Relaxed surfaces of Cu3VS4 (P-43m)

Miller indices refer to the conventional cell with roughly a = 5.4 Å. A slab's termination, or an adsorbate's site, needn't be the most stable one. Unless it was free, the lattice is the bulk crystal's, which may come from another functional.

A (100) slab (18 Cu, 24 S and 6 V atoms), relaxed in r2SCAN:
48
Lattice="7.6048 0 0 0 7.6048 0 0 0 30.6922" pbc="T T F"
Cu 3.802 0 7.544
S 1.969 0 8.709
S 5.636 0 8.709
S 1.787 3.802 8.685
S 5.818 3.802 8.685
V 0 3.802 9.917
V 3.802 0 10.023
Cu 1.925 1.936 9.97
Cu 5.68 1.936 9.97
Cu 1.925 5.669 9.97
Cu 5.68 5.669 9.97
S 0 2.003 11.22
S 0 5.602 11.22
S 3.802 1.801 11.265
S 3.802 5.804 11.265
Cu 0 3.802 12.634
Cu 3.802 0 12.681
S 2.003 0 14.088
S 5.602 0 14.088
S 1.8 3.802 14.06
S 5.805 3.802 14.06
Cu 1.91 1.91 15.346
Cu 5.695 1.91 15.346
V 0 3.802 15.329
Cu 1.91 5.695 15.346
Cu 5.695 5.695 15.346
V 3.802 0 15.363
S 3.802 1.8 16.632
S 0 2.003 16.604
S 0 5.602 16.604
S 3.802 5.805 16.632
Cu 0 3.802 18.011
Cu 3.802 0 18.058
S 1.801 3.802 19.427
S 5.804 3.802 19.427
S 2.003 0 19.472
S 5.602 0 19.472
Cu 1.936 1.925 20.722
Cu 5.669 1.925 20.722
V 0 3.802 20.669
Cu 1.936 5.68 20.722
Cu 5.669 5.68 20.722
V 3.802 0 20.775
S 3.802 1.787 22.008
S 0 1.969 21.983
S 0 5.636 21.983
S 3.802 5.818 22.008
Cu 0 3.802 23.148

A (100) slab (9 Cu, 12 S and 3 V atoms), relaxed in r2SCAN with the first 8 atoms held:
24
Lattice="5.3774 0 0 0 5.3774 0 0 0 29.2758" pbc="T T F"
S 1.416 1.416 12.657
S 3.961 3.961 12.657
Cu 2.689 0 13.93
Cu 0 2.689 13.93
V 2.689 2.689 13.93
S 3.961 1.416 15.202
S 1.416 3.961 15.202
Cu 2.689 2.689 16.618
S 1.442 1.442 7.31
S 3.935 3.935 7.31
Cu 2.689 0 8.545
Cu 0 2.689 8.545
V 2.689 2.689 8.548
S 3.964 1.413 9.839
S 1.413 3.964 9.839
Cu 2.689 2.689 11.242
S 1.415 1.415 18.049
S 3.963 3.963 18.049
Cu 2.689 0 19.341
Cu 0 2.689 19.341
V 2.689 2.689 19.289
S 3.984 1.393 20.641
S 1.393 3.984 20.641
Cu 2.689 2.689 21.8

A (111) slab (12 Cu, 16 S and 4 V atoms), relaxed in r2SCAN with the first 16 atoms held:
32
Lattice="7.6048 0 0 3.8024 6.5859 0 0 0 25.4262" pbc="T T F"
V 7.605 4.391 10.385
S 7.605 2.313 11.119
S 5.806 5.429 11.119
S 9.404 5.429 11.119
S 3.802 2.195 11.286
Cu 3.802 0 11.937
Cu 1.901 3.293 11.937
Cu 5.704 3.293 11.937
V 3.802 2.195 13.489
S 3.802 0.118 14.224
S 2.003 3.234 14.224
S 5.602 3.234 14.224
S 0 0 14.39
Cu 1.901 1.098 15.042
Cu 5.704 1.098 15.042
Cu 3.802 4.391 15.042
V 0 0 7.33
S 1.765 1.019 7.957
S 5.84 1.019 7.957
S 3.802 4.548 7.957
S 7.605 4.391 8.181
Cu 7.605 2.184 8.834
Cu 5.694 5.494 8.834
Cu 9.516 5.494 8.834
V 0 0 16.603
S 1.804 1.041 17.335
S 5.801 1.041 17.335
S 3.802 4.503 17.335
Cu 7.605 2.329 17.798
Cu 5.819 5.422 17.798
Cu 9.39 5.422 17.798
S 7.605 4.391 18.471

A (211) slab (15 Cu, 20 S and 5 V atoms), relaxed in r2SCAN with the first 16 atoms held:
40
Lattice="7.6048 0 0 0 9.3139 0 0 0 24.4389" pbc="T T F"
S 2.003 5.392 10.514
S 5.602 5.392 10.514
Cu 1.901 3.105 10.573
Cu 5.704 3.105 10.573
V 0 1.552 11.671
Cu 3.802 6.209 11.671
S 0 8.663 11.671
S 3.802 8.496 11.788
S 1.799 2.287 12.709
S 5.806 2.287 12.709
Cu 1.901 0 12.768
Cu 5.704 0 12.768
Cu 0 3.105 13.866
S 3.802 5.558 13.866
V 3.802 7.762 13.866
S 0 5.392 13.984
S 0 5.587 7.218
V 0 7.729 7.33
S 3.802 5.384 7.359
Cu 3.802 3.208 7.496
S 1.775 8.49 8.245
S 5.829 8.49 8.245
Cu 1.889 6.193 8.371
Cu 5.715 6.193 8.371
S 3.802 2.405 9.513
V 3.802 4.667 9.501
Cu 0 9.296 9.469
S 0 2.284 9.583
S 2.015 8.512 14.911
S 5.59 8.512 14.911
Cu 1.911 6.198 14.984
Cu 5.693 6.198 14.984
Cu 3.802 0.217 15.785
S 0 2.438 16.064
V 0 4.653 16.087
Cu 2.097 3.146 16.76
Cu 5.508 3.146 16.76
S 1.806 5.326 17.072
S 5.798 5.326 17.072
S 3.802 1.865 17.173

A (311) slab (21 Cu, 28 S and 7 V atoms), relaxed in r2SCAN with the first 21 atoms held:
56
Lattice="7.6048 0 0 3.8024 12.6111 0 0 0 25.8225" pbc="T T F"
S 7.605 1.085 10.61
V 3.802 3.439 10.906
Cu 1.901 1.72 11.717
Cu 5.704 1.72 11.717
Cu 7.605 8.025 11.717
S 2.003 3.982 12.057
S 5.602 3.982 12.057
S 3.802 10.441 12.144
S 7.605 10.257 12.231
V 0 0 12.528
Cu 3.802 4.586 13.338
Cu 5.704 10.891 13.338
Cu 9.506 10.891 13.338
S 1.799 0.542 13.678
S 5.806 0.542 13.678
S 7.605 7.002 13.765
S 3.802 6.817 13.852
V 7.605 9.172 14.149
Cu 7.605 1.146 14.96
Cu 5.704 7.452 14.96
Cu 9.506 7.452 14.96
S 3.802 8.227 7.269
S 7.605 7.955 7.38
V 3.802 10.302 7.712
Cu 5.719 8.619 8.475
Cu 9.49 8.619 8.475
Cu 3.802 2.369 8.678
S 5.569 10.888 8.754
S 9.64 10.888 8.754
S 3.802 4.534 8.949
S 7.605 4.721 8.867
V 7.605 6.864 9.245
Cu 1.87 5.133 10.086
Cu 5.734 5.133 10.086
Cu 3.802 11.458 10.092
S 5.805 7.406 10.428
S 9.404 7.406 10.428
S 3.802 1.216 10.527
S 5.818 9.74 15.314
S 9.391 9.74 15.314
S 3.802 3.544 15.367
S 7.605 3.374 15.483
V 3.802 5.696 15.743
Cu 7.605 10.61 16.356
Cu 1.925 3.948 16.604
Cu 5.68 3.948 16.604
S 1.968 6.241 16.928
S 5.637 6.241 16.928
S 7.605 0.066 16.968
V 7.605 2.242 17.413
Cu 2.053 0.603 17.799
Cu 5.552 0.603 17.799
Cu 3.802 6.757 17.984
S 7.605 11.946 18.064
S 1.821 2.703 18.499
S 5.783 2.703 18.499
